Relaxed structures: P-4m2 InGaAs2(001) [zincblende (100)] on Fm-3m NdN(100)

4 cells of InGaAs2(001) on 5 of NdN(100), with [010] along [01-3]; the film is strained by −1.5% and −1.5% in the plane and +1.5% along its normal. The learned potential PET-MAD placed the film on the substrate, for up to three pairs of terminations. DFT then relaxed up to 6 Å on each side of the interface, with the rest of the substrate held and the rest of the film rigid, and the same atoms of each slab alone.

The interface (32 As, 16 Ga, 16 In, 45 N and 45 Nd atoms), relaxed in r2SCAN+rVV10:
154
Lattice="3.6376 7.2753 0 -7.2753 3.6376 0 0 0 60.48" pbc="T T F"
Nd 0.002 0.001 7.617
Nd -3.636 3.639 7.617
Nd 0.002 3.639 7.617
Nd -3.636 7.277 7.617
Nd 0.002 7.277 7.617
N -1.821 1.813 7.735
N -5.459 5.45 7.735
N -1.821 5.45 7.735
N 1.816 5.45 7.735
N -1.821 9.088 7.735
N -0.001 0.002 10.111
N -3.639 3.64 10.111
N -0.002 3.64 10.111
N -3.639 7.277 10.111
N -0.002 7.277 10.111
Nd -1.817 1.819 10.213
Nd -5.455 5.456 10.213
Nd -1.817 5.456 10.213
Nd 1.82 5.456 10.213
Nd -1.817 9.094 10.213
Nd 0 0 12.873
N -1.819 1.819 12.873
Nd -3.638 3.638 12.873
Nd 0 3.638 12.873
N -5.457 5.457 12.873
N -1.819 5.457 12.873
N 1.819 5.457 12.873
Nd -3.638 7.275 12.873
Nd 0 7.275 12.873
N -1.819 9.094 12.873
N 0 0 15.446
Nd -1.819 1.819 15.446
N -3.638 3.638 15.446
N 0 3.638 15.446
Nd -5.457 5.457 15.446
Nd -1.819 5.457 15.446
Nd 1.819 5.457 15.446
N -3.638 7.275 15.446
N 0 7.275 15.446
Nd -1.819 9.094 15.446
Nd 0 0 18.018
N -1.819 1.819 18.018
Nd -3.638 3.638 18.018
Nd 0 3.638 18.018
N -5.457 5.457 18.018
N -1.819 5.457 18.018
N 1.819 5.457 18.018
Nd -3.638 7.275 18.018
Nd 0 7.275 18.018
N -1.819 9.094 18.018
N 0 0 20.59
Nd -1.819 1.819 20.59
N -3.638 3.638 20.59
N 0 3.638 20.59
Nd -5.457 5.457 20.59
Nd -1.819 5.457 20.59
Nd 1.819 5.457 20.59
N -3.638 7.275 20.59
N 0 7.275 20.59
Nd -1.819 9.094 20.59
Nd 0 0 23.162
N -1.819 1.819 23.162
Nd -3.638 3.638 23.162
Nd 0 3.638 23.162
N -5.457 5.457 23.162
N -1.819 5.457 23.162
N 1.819 5.457 23.162
Nd -3.638 7.275 23.162
Nd 0 7.275 23.162
N -1.819 9.094 23.162
Nd -1.833 1.784 25.706
N -3.649 3.632 25.709
N 0.012 3.646 25.706
Nd -5.455 5.457 25.723
Nd -1.805 5.491 25.707
Nd 1.851 5.43 25.803
N -3.633 7.322 25.815
N -0.001 7.276 25.844
Nd -1.852 9.119 25.803
N -3.643 10.868 25.824
N -1.854 1.793 28.067
N -5.464 5.463 28.074
N -1.788 5.49 28.07
Nd -0.088 3.588 28.2
Nd -3.543 3.684 28.203
Nd -0.002 7.277 28.315
Nd 0.005 0.2 28.443
N 1.741 5.316 28.427
N -1.741 9.239 28.425
Nd -3.648 7.074 28.454
Ga 1.446 5.119 30.359
Ga -1.466 9.446 30.357
As 0.202 3.054 31.123
As -3.877 4.249 31.118
As 2.152 7.107 31.396
As -2.207 7.478 31.405
In -1.839 3.653 32.74
In -5.476 5.47 32.825
In -0.023 7.29 32.961
In -3.666 9.113 32.965
As -2.733 1.893 34.504
As -6.365 3.686 34.527
As -0.952 5.415 34.505
As -4.595 7.259 34.527
Ga -0.933 0.926 35.902
Ga -4.571 2.745 35.902
Ga 0.886 4.563 35.902
Ga -2.752 6.382 35.902
As -0.024 2.745 37.286
As -3.661 4.563 37.286
As 1.795 6.382 37.286
As -1.843 8.201 37.286
In -1.843 3.654 38.912
In -5.48 5.473 38.912
In -0.024 7.292 38.912
In -3.661 9.111 38.912
As -2.752 1.835 40.538
As -6.39 3.654 40.538
As -0.933 5.473 40.538
As -4.571 7.292 40.538
Ga -0.933 0.926 41.921
Ga -4.571 2.745 41.921
Ga 0.886 4.563 41.921
Ga -2.752 6.382 41.921
As -0.024 2.745 43.304
As -3.661 4.563 43.304
As 1.795 6.382 43.304
As -1.843 8.201 43.304
In -1.843 3.654 44.93
In -5.48 5.473 44.93
In -0.024 7.292 44.93
In -3.661 9.111 44.93
As -2.752 1.835 46.556
As -6.39 3.654 46.556
As -0.933 5.473 46.556
As -4.571 7.292 46.556
Ga -0.933 0.926 47.94
Ga -4.571 2.745 47.94
Ga 0.886 4.563 47.94
Ga -2.752 6.382 47.94
As -0.026 2.748 49.31
As -3.663 4.564 49.309
As 1.794 6.383 49.309
As -1.845 8.204 49.31
In -1.846 3.654 50.956
In -5.481 5.473 50.953
In -0.025 7.291 50.953
In -3.664 9.11 50.956
Ga -0.933 0.924 52.713
As -2.987 1.95 52.666
As -6.155 3.537 52.666
As -0.698 5.356 52.666
Ga -2.752 6.381 52.713
As -4.806 7.406 52.666

The strained slab of P-4m2 InGaAs2(001) [zincblende (100)] alone (32 As, 16 Ga and 16 In atoms), relaxed in r2SCAN+rVV10:
64
Lattice="3.6376 7.2753 0 -7.2753 3.6376 0 0 0 35.84" pbc="T T F"
Ga -4.572 2.748 7.097
Ga 0.885 4.567 7.097
As -0.147 2.506 7.158
As -3.542 4.81 7.157
As 1.915 6.628 7.157
As -1.966 7.963 7.157
In -1.844 3.659 8.881
In -5.482 5.477 8.88
In -0.025 7.296 8.88
In -3.663 9.115 8.881
As -2.754 1.84 10.517
As -6.391 3.659 10.518
As -0.934 5.478 10.518
As -4.573 7.296 10.517
Ga -0.934 0.933 11.901
Ga -4.571 2.751 11.901
Ga 0.885 4.57 11.901
Ga -2.752 6.389 11.901
As -0.024 2.751 13.284
As -3.662 4.57 13.284
As 1.795 6.389 13.284
As -1.843 8.208 13.284
In -1.843 3.661 14.91
In -5.481 5.48 14.91
In -0.024 7.298 14.91
In -3.662 9.117 14.91
As -2.752 1.842 16.536
As -6.39 3.661 16.536
As -0.934 5.48 16.536
As -4.571 7.298 16.536
Ga -0.934 0.933 17.92
Ga -4.571 2.751 17.92
Ga 0.885 4.57 17.92
Ga -2.752 6.389 17.92
As -0.024 2.751 19.303
As -3.662 4.57 19.303
As 1.795 6.389 19.303
As -1.843 8.208 19.303
In -1.843 3.661 20.929
In -5.481 5.48 20.929
In -0.024 7.298 20.929
In -3.662 9.117 20.929
As -2.752 1.842 22.555
As -6.39 3.661 22.555
As -0.934 5.48 22.555
As -4.571 7.298 22.555
Ga -0.934 0.933 23.938
Ga -4.571 2.751 23.938
Ga 0.885 4.57 23.938
Ga -2.752 6.389 23.938
As -0.027 2.755 25.309
As -3.663 4.571 25.308
As 1.793 6.39 25.308
As -1.846 8.211 25.309
In -1.846 3.661 26.955
In -5.482 5.479 26.952
In -0.026 7.298 26.952
In -3.665 9.117 26.955
Ga -0.934 0.931 28.712
As -2.987 1.957 28.665
As -6.155 3.544 28.665
As -0.699 5.363 28.665
Ga -2.753 6.388 28.712
As -4.806 7.413 28.665

The interface (32 As, 16 Ga, 16 In, 45 N and 45 Nd atoms), relaxed in r2SCAN+rVV10:
154
Lattice="3.6376 7.2753 0 -7.2753 3.6376 0 0 0 60.48" pbc="T T F"
Nd 0.002 0.001 7.633
Nd -3.636 3.639 7.633
Nd 0.002 3.639 7.633
Nd -3.636 7.277 7.633
Nd 0.002 7.277 7.633
N -1.821 1.813 7.751
N -5.459 5.45 7.751
N -1.821 5.45 7.751
N 1.816 5.45 7.751
N -1.821 9.088 7.751
N -0.001 0.002 10.127
N -3.639 3.64 10.127
N -0.002 3.64 10.127
N -3.639 7.277 10.127
N -0.002 7.277 10.127
Nd -1.817 1.819 10.228
Nd -5.455 5.456 10.228
Nd -1.817 5.456 10.228
Nd 1.82 5.456 10.228
Nd -1.817 9.094 10.228
Nd 0 0 12.889
N -1.819 1.819 12.889
Nd -3.638 3.638 12.889
Nd 0 3.638 12.889
N -5.457 5.457 12.889
N -1.819 5.457 12.889
N 1.819 5.457 12.889
Nd -3.638 7.275 12.889
Nd 0 7.275 12.889
N -1.819 9.094 12.889
N 0 0 15.461
Nd -1.819 1.819 15.461
N -3.638 3.638 15.461
N 0 3.638 15.461
Nd -5.457 5.457 15.461
Nd -1.819 5.457 15.461
Nd 1.819 5.457 15.461
N -3.638 7.275 15.461
N 0 7.275 15.461
Nd -1.819 9.094 15.461
Nd 0 0 18.034
N -1.819 1.819 18.034
Nd -3.638 3.638 18.034
Nd 0 3.638 18.034
N -5.457 5.457 18.034
N -1.819 5.457 18.034
N 1.819 5.457 18.034
Nd -3.638 7.275 18.034
Nd 0 7.275 18.034
N -1.819 9.094 18.034
N 0 0 20.606
Nd -1.819 1.819 20.606
N -3.638 3.638 20.606
N 0 3.638 20.606
Nd -5.457 5.457 20.606
Nd -1.819 5.457 20.606
Nd 1.819 5.457 20.606
N -3.638 7.275 20.606
N 0 7.275 20.606
Nd -1.819 9.094 20.606
Nd 0 0 23.178
N -1.819 1.819 23.178
Nd -3.638 3.638 23.178
Nd 0 3.638 23.178
N -5.457 5.457 23.178
N -1.819 5.457 23.178
N 1.819 5.457 23.178
Nd -3.638 7.275 23.178
Nd 0 7.275 23.178
N -1.819 9.094 23.178
Nd -1.8 5.433 25.726
Nd -5.485 5.478 25.732
Nd -1.823 9.096 25.749
Nd -1.829 1.79 25.797
N -3.612 3.616 25.791
N -0.003 3.633 25.827
Nd 1.827 5.482 25.801
N -3.664 7.296 25.797
N 0.037 7.284 25.785
N 3.602 7.263 25.789
N -5.405 5.374 28.075
N -1.858 5.53 28.071
N -1.816 9.094 28.13
Nd -3.691 3.719 28.247
Nd -0.014 3.638 28.33
Nd -3.588 7.192 28.253
N -1.763 1.814 28.363
Nd -7.156 3.626 28.388
N 1.755 5.442 28.356
Nd -0.117 7.283 28.362
In -1.974 2.061 30.57
In 1.903 5.179 30.569
As -1.672 4.578 31.296
As -5.76 6.278 31.269
As -0.063 7.645 31.502
As -3.506 10.341 31.511
Ga -3.715 5.371 32.658
Ga -1.839 8.97 32.836
Ga -0.055 3.605 32.918
Ga 1.854 7.204 33.05
As -4.559 3.563 34.187
As -2.8 7.144 34.191
As -0.922 1.798 34.336
As 0.889 5.37 34.335
In -2.759 2.647 35.892
In -6.396 4.466 35.892
In -0.94 6.285 35.892
In -4.578 8.104 35.892
As -1.849 4.466 37.518
As -5.487 6.285 37.518
As -0.031 8.104 37.518
As -3.668 9.923 37.518
Ga -0.031 3.557 38.901
Ga -3.668 5.375 38.901
Ga 1.788 7.194 38.901
Ga -1.849 9.013 38.901
As -0.94 1.738 40.285
As -4.578 3.557 40.285
As 0.879 5.375 40.285
As -2.759 7.194 40.285
In -2.759 2.647 41.911
In -6.396 4.466 41.911
In -0.94 6.285 41.911
In -4.578 8.104 41.911
As -1.849 4.466 43.537
As -5.487 6.285 43.537
As -0.031 8.104 43.537
As -3.668 9.923 43.537
Ga -0.031 3.557 44.92
Ga -3.668 5.375 44.92
Ga 1.788 7.194 44.92
Ga -1.849 9.013 44.92
As -0.94 1.738 46.304
As -4.578 3.557 46.304
As 0.879 5.375 46.304
As -2.759 7.194 46.304
In -2.759 2.647 47.93
In -6.396 4.466 47.93
In -0.94 6.285 47.93
In -4.578 8.104 47.93
As -1.839 4.478 49.549
As -5.491 6.271 49.548
As -0.034 8.089 49.548
As -3.658 9.935 49.549
Ga -0.027 3.552 50.966
Ga -3.665 5.376 50.964
Ga 1.791 7.195 50.964
Ga -1.846 9.008 50.966
As -1.32 1.928 52.429
As -4.193 3.369 52.429
As 1.264 5.187 52.429
As -3.139 7.385 52.429
In -6.399 4.457 52.714
In -0.943 6.276 52.714

The strained slab of P-4m2 InGaAs2(001) [zincblende (100)] alone (32 As, 16 Ga and 16 In atoms), relaxed in r2SCAN+rVV10:
64
Lattice="3.6376 7.2753 0 -7.2753 3.6376 0 0 0 35.84" pbc="T T F"
In -2.774 2.63 7.058
In -4.593 8.087 7.055
As -1.667 4.845 7.389
As -5.7 5.872 7.385
As -0.244 7.691 7.389
As -3.486 10.302 7.385
Ga -0.045 3.539 8.864
Ga -3.685 5.359 8.864
Ga 1.774 7.177 8.864
Ga -1.866 8.997 8.864
As -0.969 1.728 10.28
As -4.579 3.533 10.28
As 0.877 5.352 10.279
As -2.788 7.184 10.279
In -2.774 2.63 11.902
In -6.412 4.449 11.902
In -0.955 6.268 11.902
In -4.593 8.087 11.902
As -1.865 4.449 13.528
As -5.502 6.268 13.528
As -0.046 8.087 13.528
As -3.683 9.905 13.528
Ga -0.046 3.54 14.912
Ga -3.683 5.358 14.912
Ga 1.773 7.177 14.912
Ga -1.865 8.996 14.912
As -0.955 1.721 16.295
As -4.593 3.54 16.295
As 0.864 5.358 16.295
As -2.774 7.177 16.295
In -2.774 2.63 17.921
In -6.412 4.449 17.921
In -0.955 6.268 17.921
In -4.593 8.087 17.921
As -1.865 4.449 19.547
As -5.502 6.268 19.547
As -0.046 8.087 19.547
As -3.683 9.905 19.547
Ga -0.046 3.54 20.93
Ga -3.683 5.358 20.93
Ga 1.773 7.177 20.93
Ga -1.865 8.996 20.93
As -0.955 1.721 22.314
As -4.593 3.54 22.314
As 0.864 5.358 22.314
As -2.774 7.177 22.314
In -2.774 2.63 23.94
In -6.412 4.449 23.94
In -0.955 6.268 23.94
In -4.593 8.087 23.94
As -1.854 4.461 25.559
As -5.506 6.253 25.558
As -0.05 8.072 25.558
As -3.673 9.918 25.559
Ga -0.042 3.535 26.976
Ga -3.68 5.359 26.974
Ga 1.776 7.178 26.974
Ga -1.861 8.991 26.976
As -1.335 1.911 28.44
As -4.208 3.351 28.439
As 1.248 5.17 28.439
As -3.154 7.368 28.44
In -6.414 4.44 28.724
In -0.958 6.259 28.724
